Relaxed structures from a DFT study of Ta in place of Ti at the 180° domain wall on (100) in tetragonal PbTiO3

They can include metastable forms and reference structures, such as a clean host or a free molecule. Learned potentials proposed many of the starting structures, and made any amorphous part.

The defect with the wall at one place (O108Pb36TaTi35, charge +1), relaxed in r2SCAN+rVV10:
180
Lattice="8.2658 0 0 0 7.8106 0 0.0004 0.0001 35.1343" pbc="T T T"
Pb 4.1 0.19 0.019
Pb 8.235 0.19 0.02
O 2.05 1.869 0.006
O 6.183 1.872 0.006
Pb 4.103 4.096 0.018
Pb 8.233 4.095 0.02
O 2.049 5.777 0.006
O 6.183 5.775 0.006
O 0.083 1.924 1.924
O 4.216 1.923 1.924
O 0.083 5.829 1.924
O 4.216 5.829 1.924
Ti 1.895 2.01 1.951
Ti 6.028 2.009 1.951
O 2.156 3.883 1.966
O 6.289 3.883 1.967
Ti 1.895 5.915 1.951
Ti 6.027 5.915 1.951
O 2.156 7.788 1.966
O 6.289 7.788 1.965
Pb 3.777 0.036 3.906
Pb 7.911 0.036 3.906
O 2.192 1.928 3.908
O 6.325 1.927 3.908
Pb 3.777 3.941 3.906
Pb 7.91 3.942 3.906
O 2.192 5.833 3.908
O 6.325 5.834 3.908
O 0.099 1.937 5.858
O 4.232 1.937 5.857
Ti 1.872 1.962 5.854
Ti 6.005 1.962 5.853
O 2.195 3.894 5.858
O 6.328 3.894 5.858
O 0.1 5.842 5.858
O 4.232 5.842 5.858
Ti 1.872 5.867 5.853
Ti 6.005 5.867 5.853
O 2.195 7.799 5.859
O 6.328 7.799 5.859
Pb 3.777 0.036 7.795
Pb 7.912 0.036 7.794
O 2.194 1.929 7.807
O 6.326 1.928 7.807
Pb 3.778 3.941 7.794
Pb 7.911 3.941 7.794
O 2.193 5.833 7.806
O 6.327 5.834 7.807
O 2.161 7.788 9.75
O 0.086 1.926 9.792
O 4.219 1.925 9.792
Ti 1.897 2.011 9.758
Ti 6.029 2.008 9.755
O 2.161 3.884 9.753
O 6.294 3.883 9.752
O 0.085 5.829 9.791
O 4.219 5.831 9.792
Ti 1.896 5.914 9.755
Ti 6.03 5.916 9.757
O 6.293 7.789 9.752
Pb 4.084 0.186 11.678
Pb 8.225 0.189 11.681
O 2.056 1.867 11.708
O 6.191 1.874 11.707
Pb 4.093 4.092 11.678
Pb 8.212 4.09 11.676
O 2.058 5.78 11.706
O 6.19 5.773 11.708
O 4.006 1.92 13.633
O 8.136 1.917 13.636
Ti 2.196 2.003 13.64
Ti 6.323 2.002 13.633
O 4.003 5.822 13.636
O 8.139 5.826 13.636
Ti 2.19 5.907 13.63
Ti 6.327 5.909 13.64
O 1.936 3.879 13.679
O 6.07 3.879 13.68
O 1.937 7.784 13.681
O 6.067 7.784 13.678
Pb 0.3 0.033 15.569
Pb 4.429 0.018 15.572
O 1.889 1.925 15.617
O 6.019 1.922 15.614
Pb 0.299 3.931 15.57
Pb 4.428 3.946 15.572
O 1.889 5.828 15.612
O 6.014 5.831 15.614
Ti 6.307 1.95 17.528
Ti 2.211 1.95 17.547
Ti 2.195 5.856 17.525
O 3.981 1.935 17.567
O 8.091 1.935 17.577
O 1.867 3.887 17.571
O 6.014 3.889 17.576
O 3.964 5.84 17.558
O 8.1 5.84 17.559
Ti 6.328 5.855 17.551
O 1.868 7.796 17.571
O 6.013 7.795 17.577
Pb 0.229 0.053 19.423
Pb 0.229 3.842 19.422
Pb 4.444 0.006 19.499
O 1.851 1.936 19.516
O 6.007 1.936 19.519
Pb 4.445 3.887 19.499
O 1.857 5.841 19.509
O 6.016 5.84 19.524
Ti 2.173 1.941 21.473
O 3.939 1.938 21.473
Ti 6.328 1.943 21.473
O 8.094 1.938 21.473
O 1.856 3.884 21.473
O 6.01 3.895 21.473
Ta 2.116 5.846 21.472
O 3.97 5.844 21.473
Ti 6.345 5.848 21.472
O 8.134 5.843 21.472
O 1.856 7.805 21.473
O 6.01 7.791 21.473
Pb 4.442 0.003 23.445
O 1.849 1.938 23.429
O 6.005 1.937 23.426
Pb 4.442 3.884 23.445
O 1.855 5.843 23.436
O 6.015 5.843 23.422
Pb 0.226 0.049 23.52
Pb 0.227 3.839 23.52
Ti 2.206 1.943 25.397
O 3.976 1.938 25.375
Ti 6.303 1.943 25.415
O 8.086 1.938 25.364
O 1.863 3.889 25.376
O 6.009 3.89 25.37
Ti 2.191 5.849 25.419
O 3.959 5.844 25.382
Ti 6.324 5.848 25.393
O 8.094 5.843 25.382
O 1.863 7.798 25.375
O 6.009 7.797 25.371
O 1.88 1.936 27.331
O 6.011 1.937 27.334
O 1.88 5.842 27.336
O 6.005 5.842 27.333
Pb 0.294 0 27.373
Pb 0.294 3.898 27.372
Pb 4.423 3.912 27.37
Pb 4.424 7.796 27.37
O 3.98 1.936 29.289
O 8.109 1.936 29.288
Ti 2.209 1.951 29.302
Ti 6.337 1.951 29.308
O 1.884 3.891 29.278
O 6.016 3.891 29.279
O 3.977 5.841 29.288
O 8.112 5.841 29.286
Ti 2.204 5.856 29.311
Ti 6.341 5.856 29.302
O 1.884 7.796 29.279
O 6.016 7.796 29.279
O 1.892 1.926 31.235
O 6.025 1.925 31.236
O 1.892 5.83 31.236
O 6.025 5.831 31.235
Pb 0.304 0.034 31.263
Pb 4.438 0.029 31.263
Pb 0.304 3.933 31.263
Pb 4.438 3.937 31.262
O 4.007 1.921 33.217
O 8.139 1.921 33.216
Ti 2.195 2.006 33.205
Ti 6.327 2.005 33.207
O 1.936 3.88 33.173
O 6.069 3.88 33.172
O 4.006 5.826 33.217
O 8.14 5.826 33.217
Ti 2.194 5.911 33.208
Ti 6.328 5.911 33.205
O 1.936 7.786 33.172
O 6.069 7.786 33.173

The defect with the wall at one place (O108Pb36TaTi35, charge +1), relaxed in r2SCAN+rVV10:
180
Lattice="8.2658 0 0 0 7.8106 0 0.0004 0.0001 35.1343" pbc="T T T"
O 2.014 1.87 -0.003
O 6.146 5.775 -0.003
O 0.066 1.92 1.924
O 4.202 1.918 1.926
Ti 1.877 2.004 1.929
Ti 6.015 2.003 1.923
O 0.068 5.823 1.925
O 4.199 5.825 1.927
Ti 1.882 5.908 1.919
Ti 6.011 5.909 1.929
O 2.135 3.879 1.969
O 6.269 3.879 1.969
O 2.135 7.784 1.97
O 6.269 7.784 1.968
Pb 3.772 0.033 3.858
Pb 7.909 0.018 3.861
O 2.184 1.925 3.906
O 6.318 1.923 3.903
Pb 3.773 3.931 3.858
Pb 7.911 3.946 3.861
O 2.183 5.829 3.901
O 6.324 5.831 3.904
Ti 1.862 1.95 5.836
Ti 6.031 1.95 5.818
O 0.108 5.841 5.848
O 4.239 5.84 5.848
Ti 1.877 5.856 5.814
Ti 6.01 5.856 5.84
O 0.091 1.936 5.856
O 4.247 1.935 5.867
O 2.205 3.888 5.861
O 6.324 3.889 5.866
O 2.204 7.797 5.861
O 6.325 7.796 5.867
Pb 3.844 0.053 7.713
Pb 3.842 3.843 7.711
Pb 7.894 0.006 7.788
O 2.221 1.937 7.805
O 6.331 1.936 7.809
Pb 7.893 3.887 7.788
O 2.217 5.841 7.799
O 6.322 5.841 7.813
O 0.133 1.938 9.762
Ti 1.9 1.942 9.761
O 4.245 1.938 9.763
Ti 6.011 1.942 9.761
O 2.217 3.884 9.763
O 6.328 3.896 9.763
O 0.102 5.843 9.762
Ta 1.956 5.847 9.762
O 4.205 5.844 9.762
Ti 5.993 5.848 9.762
O 2.216 7.805 9.762
O 6.329 7.791 9.763
Pb 7.897 0.003 11.734
O 2.223 1.938 11.719
O 6.334 1.938 11.716
Pb 7.896 3.884 11.734
O 2.219 5.843 11.725
O 6.324 5.843 11.711
Pb 3.847 0.049 11.81
Pb 3.846 3.839 11.81
O 0.097 1.939 13.665
Ti 1.867 1.943 13.686
O 4.253 1.938 13.654
Ti 6.035 1.943 13.704
O 2.21 3.89 13.666
O 6.33 3.891 13.661
O 0.114 5.844 13.672
Ti 1.882 5.848 13.708
O 4.245 5.844 13.671
Ti 6.015 5.848 13.682
O 2.21 7.799 13.665
O 6.33 7.797 13.66
O 2.194 1.937 15.62
O 6.328 1.937 15.623
O 2.193 5.842 15.625
O 6.333 5.842 15.623
Pb 3.779 0 15.662
Pb 3.779 3.897 15.662
Pb 7.916 3.912 15.659
Pb 7.915 7.796 15.659
O 0.094 1.936 17.578
O 4.23 1.937 17.577
Ti 1.864 1.951 17.591
Ti 6.003 1.952 17.597
O 2.189 3.891 17.568
O 6.323 3.891 17.568
O 0.097 5.842 17.578
O 4.227 5.841 17.576
Ti 1.869 5.857 17.6
Ti 5.999 5.857 17.591
O 2.189 7.796 17.568
O 6.323 7.796 17.568
O 2.182 1.926 19.524
O 6.314 1.926 19.526
O 2.182 5.831 19.526
O 6.314 5.831 19.525
Pb 3.77 0.034 19.551
Pb 7.901 0.029 19.551
Pb 3.77 3.933 19.551
Pb 7.902 3.937 19.551
O 0.067 1.921 21.506
O 4.201 1.921 21.505
Ti 1.879 2.006 21.495
Ti 6.013 2.006 21.497
O 2.139 3.881 21.462
O 6.271 3.881 21.463
O 0.068 5.826 21.506
O 4.2 5.826 21.507
Ti 1.881 5.912 21.497
Ti 6.012 5.911 21.494
O 2.138 7.786 21.462
O 6.271 7.786 21.462
Pb 4.104 0.191 23.442
Pb 8.236 0.191 23.442
O 2.025 1.871 23.43
O 6.157 1.871 23.43
Pb 4.105 4.096 23.442
Pb 8.238 4.096 23.442
O 2.025 5.776 23.43
O 6.157 5.777 23.43
O 3.991 1.924 25.348
O 8.123 1.925 25.349
O 3.99 5.83 25.349
O 8.124 5.829 25.348
Ti 2.179 2.01 25.374
Ti 6.311 2.01 25.375
O 1.918 3.883 25.39
O 6.05 3.883 25.39
Ti 2.179 5.916 25.375
Ti 6.312 5.916 25.374
O 1.917 7.789 25.39
O 6.051 7.788 25.39
Pb 0.295 0.038 27.329
Pb 4.428 0.037 27.329
O 1.881 1.928 27.332
O 6.014 1.928 27.332
Pb 0.295 3.942 27.329
Pb 4.428 3.943 27.329
O 1.881 5.834 27.332
O 6.014 5.833 27.332
O 3.974 1.937 29.281
O 8.106 1.938 29.281
Ti 2.201 1.963 29.277
Ti 6.334 1.962 29.276
O 1.878 3.895 29.282
O 6.011 3.894 29.283
O 3.974 5.843 29.281
O 8.107 5.843 29.281
Ti 2.201 5.868 29.276
Ti 6.334 5.868 29.277
O 1.878 7.8 29.282
O 6.011 7.8 29.282
Pb 0.295 0.037 31.217
Pb 4.427 0.036 31.217
O 1.879 1.93 31.23
O 6.012 1.929 31.23
Pb 0.294 3.941 31.217
Pb 4.427 3.942 31.216
O 1.879 5.834 31.23
O 6.012 5.835 31.23
O 3.987 1.927 33.216
O 8.12 1.926 33.215
Ti 2.176 2.011 33.181
Ti 6.309 2.009 33.178
O 1.911 3.885 33.176
O 6.043 3.884 33.175
O 3.987 5.831 33.215
O 8.119 5.831 33.215
Ti 2.176 5.915 33.177
Ti 6.309 5.916 33.18
O 1.911 7.789 33.174
O 6.044 7.79 33.176
Pb 4.118 0.189 35.103
Pb 8.255 0.187 35.1
O 6.147 1.875 35.13
Pb 4.126 4.091 35.099
Pb 8.249 4.092 35.101
O 2.014 5.78 35.13

The defect with the wall at one place (O108Pb36TaTi35, charge +1), relaxed in r2SCAN+rVV10:
180
Lattice="8.2658 0 0 0 7.8106 0 0.0004 0.0001 35.1343" pbc="T T T"
O 2.009 1.876 0.005
O 6.142 1.877 0.005
O 2.009 5.782 0.005
O 6.142 5.781 0.005
O 0.06 1.924 1.933
O 4.193 1.924 1.934
Ti 1.873 2.008 1.934
Ti 6.006 2.007 1.933
O 0.06 5.829 1.934
O 4.193 5.829 1.933
Ti 1.873 5.913 1.933
Ti 6.005 5.913 1.934
O 2.128 3.884 1.977
O 6.261 3.884 1.976
O 2.128 7.789 1.977
O 6.261 7.789 1.977
Pb 3.765 0.037 3.869
Pb 7.899 0.035 3.869
O 2.177 1.93 3.912
O 6.309 1.93 3.912
Pb 3.766 3.941 3.869
Pb 7.899 3.942 3.869
O 2.177 5.835 3.912
O 6.309 5.834 3.912
Ti 1.865 1.962 5.837
Ti 5.999 1.961 5.834
Ti 1.866 5.866 5.834
Ti 5.998 5.867 5.837
O 0.092 1.939 5.864
O 4.226 1.94 5.864
O 2.188 3.896 5.87
O 6.32 3.896 5.871
O 0.093 5.845 5.862
O 4.225 5.845 5.864
O 2.187 7.801 5.87
O 6.321 7.801 5.869
Pb 3.78 0.032 7.757
Pb 7.913 0.03 7.758
O 2.197 1.934 7.813
O 6.329 1.931 7.812
Pb 3.78 3.934 7.758
Pb 7.911 3.936 7.759
O 2.193 5.838 7.811
O 6.33 5.84 7.812
Ti 1.907 2.005 9.747
Ti 6.036 2.003 9.738
Ti 1.905 5.906 9.736
Ti 6.037 5.909 9.745
O 0.1 1.93 9.801
O 4.231 1.931 9.799
O 2.179 3.89 9.769
O 6.313 3.888 9.763
O 0.098 5.838 9.803
O 4.229 5.838 9.799
O 2.183 7.793 9.767
O 6.314 7.794 9.77
Pb 4.028 0.146 11.63
Pb 8.184 0.159 11.633
Pb 4.05 4.068 11.646
Pb 8.175 4.067 11.635
O 2.099 1.877 11.711
O 6.231 1.891 11.708
O 2.098 5.795 11.706
O 6.221 5.782 11.71
Ti 2.224 1.995 13.635
Ti 6.312 1.992 13.613
O 4.017 5.824 13.649
O 8.148 5.822 13.646
Ti 2.208 5.901 13.616
Ti 6.334 5.9 13.634
O 4.035 1.925 13.652
O 8.141 1.917 13.67
O 1.949 3.876 13.681
O 6.097 3.878 13.698
O 1.952 7.786 13.689
O 6.099 7.785 13.695
Pb 0.245 0.086 15.493
Pb 0.249 3.876 15.486
Pb 4.467 0.031 15.58
O 1.886 1.929 15.622
O 6.038 1.925 15.627
Pb 4.471 3.913 15.58
O 1.887 5.824 15.612
O 6.048 5.831 15.631
Ti 2.194 1.947 17.556
O 3.963 1.937 17.573
Ti 6.351 1.948 17.56
O 8.118 1.935 17.574
O 1.878 3.884 17.589
O 6.033 3.895 17.583
O 3.993 5.842 17.571
O 8.157 5.842 17.572
Ta 2.138 5.85 17.563
Ti 6.368 5.853 17.559
O 1.881 7.804 17.583
O 6.032 7.79 17.583
Pb 4.46 0.005 19.526
O 1.864 1.937 19.534
O 6.022 1.938 19.531
Pb 4.46 3.883 19.526
O 1.87 5.844 19.538
O 6.03 5.843 19.526
Pb 0.246 0.051 19.597
Pb 0.248 3.84 19.596
Ti 2.217 1.942 21.483
O 3.986 1.94 21.478
Ti 6.316 1.942 21.502
O 8.098 1.94 21.47
O 1.874 3.892 21.482
O 6.019 3.892 21.479
Ti 2.202 5.847 21.507
O 3.969 5.846 21.486
Ti 6.336 5.847 21.479
O 8.106 5.846 21.486
O 1.874 7.8 21.483
O 6.019 7.799 21.479
O 1.884 1.942 23.433
O 6.016 1.941 23.436
Pb 4.429 3.906 23.447
O 1.885 5.846 23.437
O 6.01 5.847 23.436
Pb 4.429 7.791 23.447
Pb 0.298 3.892 23.45
Pb 0.298 7.805 23.45
Ti 2.208 1.944 25.386
O 3.978 1.942 25.388
Ti 6.336 1.944 25.392
O 8.107 1.942 25.386
O 1.883 3.895 25.386
O 6.015 3.895 25.386
Ti 2.204 5.85 25.397
O 3.975 5.848 25.387
Ti 6.34 5.85 25.387
O 8.111 5.848 25.384
O 1.883 7.8 25.386
O 6.015 7.8 25.386
Pb 0.297 0 27.337
O 1.882 1.942 27.338
O 6.016 1.942 27.339
Pb 0.297 3.899 27.337
Pb 4.432 3.903 27.337
O 1.883 5.847 27.339
O 6.016 5.847 27.338
Pb 4.432 7.806 27.337
O 3.975 1.942 29.295
O 8.107 1.942 29.294
Ti 2.204 1.954 29.287
Ti 6.335 1.954 29.289
O 1.88 3.896 29.29
O 6.013 3.896 29.29
O 3.974 5.847 29.295
O 8.108 5.847 29.295
Ti 2.202 5.859 29.29
Ti 6.337 5.859 29.287
O 1.88 7.802 29.29
O 6.013 7.802 29.29
Pb 0.294 0.032 31.226
Pb 4.427 0.031 31.226
O 1.878 1.933 31.239
O 6.012 1.933 31.24
Pb 0.294 3.936 31.226
Pb 4.427 3.938 31.226
O 1.879 5.838 31.24
O 6.011 5.838 31.239
O 3.985 1.929 33.225
O 8.117 1.929 33.225
Ti 2.174 2.011 33.189
Ti 6.307 2.011 33.189
O 1.909 3.887 33.185
O 6.042 3.887 33.184
O 3.984 5.834 33.225
O 8.117 5.835 33.225
Ti 2.174 5.916 33.19
Ti 6.307 5.916 33.189
O 1.909 7.792 33.184
O 6.042 7.792 33.185
Pb 4.117 0.188 35.11
Pb 8.251 0.188 35.11
Pb 4.118 4.093 35.11
Pb 8.249 4.093 35.111

The defect with the wall at one place (O108Pb36TaTi35, charge +1), relaxed in r2SCAN+rVV10:
180
Lattice="8.2658 0 0 0 7.8106 0 0.0004 0.0001 35.1343" pbc="T T T"
O 2.006 1.877 0.004
O 6.139 1.877 0.004
O 2.006 5.782 0.004
O 6.139 5.782 0.004
O 0.053 1.925 1.932
O 4.187 1.924 1.931
Ti 1.866 2.006 1.935
Ti 5.999 2.006 1.934
O 0.054 5.829 1.932
O 4.186 5.83 1.931
Ti 1.866 5.912 1.934
Ti 5.998 5.912 1.934
O 2.122 3.884 1.974
O 6.254 3.884 1.975
O 2.121 7.789 1.975
O 6.255 7.789 1.975
Pb 3.755 0.033 3.874
Pb 7.888 0.031 3.873
O 2.166 1.931 3.911
O 6.298 1.931 3.911
Pb 3.755 3.936 3.874
Pb 7.888 3.938 3.873
O 2.166 5.835 3.91
O 6.298 5.836 3.911
Ti 1.85 1.954 5.836
Ti 5.985 1.955 5.832
Ti 1.851 5.86 5.833
Ti 5.983 5.86 5.835
O 0.078 1.941 5.859
O 4.212 1.941 5.859
O 2.172 3.896 5.869
O 6.305 3.896 5.87
O 0.079 5.847 5.858
O 4.211 5.847 5.859
O 2.172 7.801 5.868
O 6.306 7.801 5.869
Pb 3.764 0.005 7.765
Pb 7.897 0 7.764
O 2.177 1.941 7.814
O 6.311 1.942 7.813
Pb 3.764 3.903 7.765
Pb 7.897 3.909 7.764
O 2.175 5.848 7.812
O 6.313 5.849 7.814
Ti 1.864 1.953 9.742
Ti 5.996 1.952 9.73
Ti 1.869 5.858 9.73
Ti 5.991 5.858 9.736
O 0.091 1.944 9.776
O 4.225 1.943 9.767
O 2.184 3.897 9.773
O 6.319 3.898 9.772
O 0.095 5.848 9.779
O 4.221 5.85 9.764
O 2.183 7.803 9.777
O 6.32 7.803 9.775
Pb 7.918 0.009 11.643
Pb 7.918 3.933 11.641
Pb 3.767 0.021 11.664
O 2.196 1.941 11.719
O 6.322 1.941 11.716
Pb 3.768 3.916 11.66
O 2.198 5.841 11.712
O 6.323 5.843 11.717
Ti 6.046 1.98 13.626
Ti 1.889 5.894 13.632
Ti 6.034 5.896 13.648
O 0.086 1.945 13.708
O 4.236 1.939 13.714
Ti 1.892 1.983 13.666
O 2.197 3.892 13.674
O 6.305 3.891 13.69
O 0.093 5.835 13.68
O 4.236 5.84 13.719
O 2.18 7.797 13.664
O 6.31 7.801 13.68
Pb 4.076 0.155 15.542
Pb 4.065 3.968 15.491
Pb 8.073 3.981 15.524
Pb 8.095 0.124 15.553
O 2.111 1.907 15.616
O 6.23 1.899 15.613
O 2.072 5.815 15.605
O 6.264 5.811 15.616
O 1.947 0 17.596
O 4.008 1.925 17.562
O 8.148 1.928 17.567
Ti 2.203 1.971 17.554
Ti 6.345 1.992 17.568
O 1.949 3.883 17.599
O 6.11 3.891 17.58
O 4.027 5.838 17.562
O 8.196 5.844 17.559
Ta 2.139 5.868 17.561
Ti 6.353 5.893 17.564
O 6.104 7.782 17.579
Pb 4.468 0.024 19.525
O 1.889 1.939 19.537
O 6.04 1.932 19.53
Pb 4.472 3.909 19.523
O 1.899 5.84 19.543
O 6.049 5.838 19.524
Pb 0.261 0.075 19.595
Pb 0.268 3.861 19.598
Ti 2.233 1.948 21.484
O 4.004 1.941 21.473
Ti 6.33 1.95 21.503
O 8.113 1.942 21.463
O 1.891 3.894 21.486
O 6.033 3.894 21.476
O 3.987 5.846 21.481
O 8.121 5.846 21.481
Ti 2.219 5.855 21.506
Ti 6.351 5.855 21.482
O 1.892 7.803 21.485
O 6.034 7.8 21.477
O 1.896 1.942 23.433
O 6.028 1.942 23.434
Pb 4.442 3.911 23.448
O 1.897 5.848 23.437
O 6.024 5.847 23.434
Pb 4.442 7.796 23.448
Pb 0.313 3.897 23.451
Pb 0.313 7.809 23.451
Ti 2.218 1.946 25.388
O 3.987 1.944 25.387
Ti 6.346 1.946 25.395
O 8.117 1.944 25.386
O 1.893 3.897 25.385
O 6.025 3.897 25.385
O 3.985 5.849 25.386
O 8.12 5.849 25.385
Ti 2.214 5.852 25.398
Ti 6.35 5.852 25.39
O 1.893 7.802 25.386
O 6.025 7.802 25.385
Pb 0.305 0.001 27.338
O 1.889 1.943 27.337
O 6.023 1.943 27.337
Pb 0.305 3.901 27.338
Pb 4.439 3.904 27.338
O 1.89 5.848 27.338
O 6.023 5.848 27.337
Pb 4.439 7.808 27.338
O 3.979 1.943 29.293
O 8.111 1.943 29.293
Ti 2.208 1.955 29.288
Ti 6.34 1.954 29.291
O 1.884 3.897 29.289
O 6.017 3.897 29.289
O 3.978 5.848 29.294
O 8.112 5.848 29.294
Ti 2.207 5.86 29.291
Ti 6.341 5.859 29.289
O 1.884 7.803 29.289
O 6.018 7.803 29.289
Pb 0.296 0.032 31.227
Pb 4.429 0.031 31.227
O 1.881 1.933 31.238
O 6.014 1.933 31.238
Pb 0.296 3.936 31.227
Pb 4.429 3.937 31.227
O 1.881 5.839 31.239
O 6.013 5.838 31.238
O 3.984 1.929 33.224
O 8.116 1.929 33.224
Ti 2.174 2.009 33.191
Ti 6.306 2.01 33.191
O 1.908 3.887 33.183
O 6.042 3.887 33.183
O 3.983 5.834 33.224
O 8.116 5.835 33.224
Ti 2.173 5.915 33.191
Ti 6.306 5.915 33.191
O 1.909 7.793 33.183
O 6.041 7.792 33.183
Pb 4.112 0.185 35.114
Pb 8.245 0.186 35.114
Pb 4.111 4.09 35.114
Pb 8.246 4.091 35.113

The defect with the wall at one place (O108Pb36TaTi35, charge +1), relaxed in r2SCAN+rVV10:
180
Lattice="8.2658 0 0 0 7.8106 0 0.0004 0.0001 35.1343" pbc="T T T"
Pb 4.101 0.19 0.013
Pb 8.238 0.191 0.01
O 2.051 1.873 0
O 6.183 1.874 0
Pb 4.103 4.096 0.012
Pb 8.236 4.096 0.011
O 2.051 5.78 0
O 6.183 5.778 0
O 0.081 1.926 1.918
O 4.214 1.926 1.918
Ti 1.892 2.01 1.944
Ti 6.025 2.009 1.943
O 0.081 5.831 1.918
O 4.214 5.831 1.918
Ti 1.892 5.914 1.944
Ti 6.025 5.915 1.944
O 2.153 3.885 1.96
O 6.286 3.884 1.961
O 2.154 7.79 1.961
O 6.286 7.79 1.961
Pb 3.772 0.032 3.9
Pb 7.905 0.031 3.9
O 2.186 1.93 3.903
O 6.319 1.93 3.903
Pb 3.772 3.936 3.9
Pb 7.905 3.937 3.9
O 2.186 5.835 3.902
O 6.32 5.835 3.903
O 0.091 1.94 5.849
O 4.225 1.94 5.849
Ti 1.862 1.953 5.846
Ti 5.996 1.953 5.843
O 0.092 5.845 5.848
O 4.224 5.845 5.848
Ti 1.863 5.858 5.843
Ti 5.995 5.859 5.845
O 2.186 3.895 5.854
O 6.319 3.895 5.855
O 2.186 7.8 5.854
O 6.319 7.8 5.855
Pb 3.768 0 7.79
O 2.184 1.941 7.804
O 6.316 1.94 7.804
Pb 3.768 3.9 7.79
Pb 7.901 3.903 7.79
O 2.183 5.846 7.803
O 6.316 5.846 7.805
Pb 7.901 7.807 7.79
Ti 1.858 1.945 9.747
Ti 5.996 1.945 9.74
Ti 1.862 5.851 9.738
Ti 5.992 5.85 9.745
O 0.088 1.941 9.757
O 4.225 1.941 9.757
O 2.183 3.894 9.759
O 6.317 3.894 9.76
O 0.091 5.846 9.758
O 4.222 5.847 9.758
O 2.183 7.8 9.758
O 6.317 7.799 9.76
O 2.182 1.938 11.709
O 6.317 1.939 11.708
Pb 3.766 3.897 11.678
Pb 7.904 3.911 11.68
O 2.182 5.846 11.704
O 6.321 5.844 11.709
Pb 3.766 7.81 11.678
Pb 7.903 7.795 11.679
Ti 6.018 1.949 13.632
Ti 1.864 5.855 13.631
O 0.078 1.938 13.672
Ti 1.848 1.949 13.652
O 4.236 1.938 13.679
O 2.191 3.891 13.656
O 6.314 3.891 13.67
O 0.095 5.842 13.664
O 4.226 5.843 13.662
Ti 5.997 5.854 13.652
O 2.189 7.8 13.661
O 6.315 7.797 13.669
Pb 3.82 0.08 15.535
Pb 3.814 3.866 15.53
Pb 7.883 0.028 15.602
O 2.197 1.937 15.605
O 6.311 1.926 15.615
Pb 7.878 3.914 15.604
O 2.187 5.83 15.599
O 6.302 5.833 15.62
O 2.144 3.88 17.545
O 2.141 7.807 17.539
O 0.08 1.921 17.592
O 4.204 1.921 17.582
Ti 1.887 1.98 17.585
Ti 6.004 2 17.568
O 6.255 3.885 17.565
O 0.061 5.826 17.589
O 4.157 5.841 17.591
Ta 1.95 5.872 17.58
Ti 5.995 5.904 17.572
O 6.259 7.777 17.568
O 2.001 1.879 19.522
O 6.143 1.888 19.527
O 2.026 5.806 19.535
O 6.12 5.782 19.523
Pb 4.206 0.174 19.587
Pb 8.231 0.193 19.566
Pb 4.247 4.017 19.628
Pb 8.201 4.023 19.607
O 3.997 1.942 21.43
O 8.12 1.932 21.433
O 8.117 5.833 21.432
Ti 2.18 2.004 21.466
Ti 6.309 1.99 21.514
O 1.903 3.886 21.474
O 6.05 3.886 21.454
O 3.994 5.827 21.455
Ti 2.189 5.908 21.502
Ti 6.315 5.912 21.495
O 1.917 7.79 21.491
O 6.043 7.799 21.464
O 1.885 1.938 23.425
O 6.024 1.936 23.424
O 1.885 5.833 23.431
O 6.023 5.839 23.423
Pb 0.316 0.03 23.462
Pb 4.423 0.023 23.487
Pb 0.312 3.927 23.467
Pb 4.424 3.941 23.489
O 3.986 1.942 25.364
O 8.118 1.941 25.376
Ti 2.212 1.956 25.391
Ti 6.348 1.955 25.406
O 1.893 3.896 25.374
O 6.023 3.897 25.37
O 3.983 5.846 25.362
O 8.121 5.848 25.377
Ti 2.209 5.86 25.403
Ti 6.352 5.861 25.4
O 1.895 7.801 25.368
O 6.021 7.802 25.368
O 1.897 1.939 27.328
O 6.027 1.941 27.328
O 1.899 5.847 27.33
O 6.026 5.847 27.327
Pb 0.312 0.007 27.363
Pb 4.443 0.003 27.365
Pb 0.312 3.906 27.363
Pb 4.443 3.91 27.365
O 3.993 1.941 29.282
O 8.125 1.94 29.283
Ti 2.221 1.955 29.297
Ti 6.353 1.955 29.302
O 1.899 3.896 29.274
O 6.031 3.896 29.272
O 3.992 5.846 29.284
O 8.125 5.846 29.283
Ti 2.22 5.861 29.301
Ti 6.354 5.861 29.3
O 1.899 7.801 29.276
O 6.03 7.801 29.273
O 1.901 1.93 31.23
O 6.035 1.93 31.229
O 1.901 5.834 31.231
O 6.035 5.835 31.229
Pb 0.314 0.034 31.254
Pb 4.446 0.033 31.255
Pb 0.314 3.938 31.254
Pb 4.446 3.939 31.255
O 4.011 1.924 33.211
O 8.144 1.924 33.212
Ti 2.2 2.009 33.199
Ti 6.332 2.008 33.201
O 1.941 3.884 33.169
O 6.074 3.883 33.167
O 4.011 5.829 33.211
O 8.144 5.829 33.212
Ti 2.199 5.913 33.2
Ti 6.332 5.914 33.2
O 1.941 7.789 33.167
O 6.074 7.789 33.167
